Relaxed crystal structures

Pd6InPb (Fm-3m), relaxed in r2SCAN:
{"group": "Fm-3m", "cell": {"a": 8.07}, "sites": [["In", "4a", 0, 0, 0], ["Pb", "4b", 0.5, 0.5, 0.5], ["Pd", "24d", 0, 0.25, 0.25]]}

Ti6InPb (Fm-3m), relaxed in r2SCAN:
{"group": "Fm-3m", "cell": {"a": 8.46}, "sites": [["In", "4a", 0, 0, 0], ["Pb", "4b", 0.5, 0.5, 0.5], ["Ti", "24d", 0, 0.25, 0.25]]}

Ti6InPb (Fm-3m), no spin, relaxed in r2SCAN:
{"group": "Fm-3m", "cell": {"a": 8.349}, "sites": [["In", "4a", 0, 0, 0], ["Pb", "4b", 0.5, 0.5, 0.5], ["Ti", "24d", 0, 0.25, 0.25]]}

Sc4In3Pb (Im-3m), relaxed in r2SCAN:
{"group": "Im-3m", "cell": {"a": 7.166}, "sites": [["Pb", "2a", 0, 0, 0], ["In", "6b", 0, 0.5, 0.5], ["Sc", "8c", 0.25, 0.25, 0.25]]}

Ti6InPb (P4/mmm), relaxed in r2SCAN:
{"group": "P4/mmm", "cell": {"a": 4.083, "c": 8.883}, "sites": [["In", "1a", 0, 0, 0], ["Pb", "1d", 0.5, 0.5, 0.5], ["Ti", "1c", 0.5, 0.5, 0], ["Ti", "1b", 0, 0, 0.5], ["Ti", "4i", 0, 0.5, 0.2458]]}

Ti6InPb (R-3m), relaxed in r2SCAN:
{"group": "R-3m", "cell": {"a": 4.71, "c": 23.051}, "sites": [["In", "3a", 0, 0, 0], ["Pb", "3b", 0, 0, 0.5], ["Ti", "6c", 0, 0, 0.1234], ["Ti", "6c", 0, 0, 0.2495], ["Ti", "6c", 0, 0, 0.3732]]}

Hf6InPb (P4/mmm), relaxed in r2SCAN:
{"group": "P4/mmm", "cell": {"a": 4.316, "c": 9.478}, "sites": [["In", "1a", 0, 0, 0], ["Pb", "1d", 0.5, 0.5, 0.5], ["Hf", "1c", 0.5, 0.5, 0], ["Hf", "1b", 0, 0, 0.5], ["Hf", "4i", 0, 0.5, 0.2465]]}

Ti8InPb (P4/m), relaxed in r2SCAN:
{"group": "P4/m", "cell": {"a": 6.904, "c": 3.818}, "sites": [["In", "1a", 0, 0, 0], ["Pb", "1d", 0.5, 0.5, 0.5], ["Ti", "4j", 0.1762, 0.3874, 0], ["Ti", "4k", 0.697, 0.8873, 0.5]]}

Zr6InPb (Fm-3m), relaxed in r2SCAN:
{"group": "Fm-3m", "cell": {"a": 8.963}, "sites": [["In", "4a", 0, 0, 0], ["Pb", "4b", 0.5, 0.5, 0.5], ["Zr", "24d", 0, 0.25, 0.25]]}

BaPbF6 (R-3), relaxed in r2SCAN:
{"group": "R-3", "cell": {"a": 7.446, "c": 7.518}, "sites": [["Ba", "3a", 0, 0, 0], ["Pb", "3b", 0, 0, 0.5], ["F", "18f", 0.1793, 0.9416, 0.6768]]}
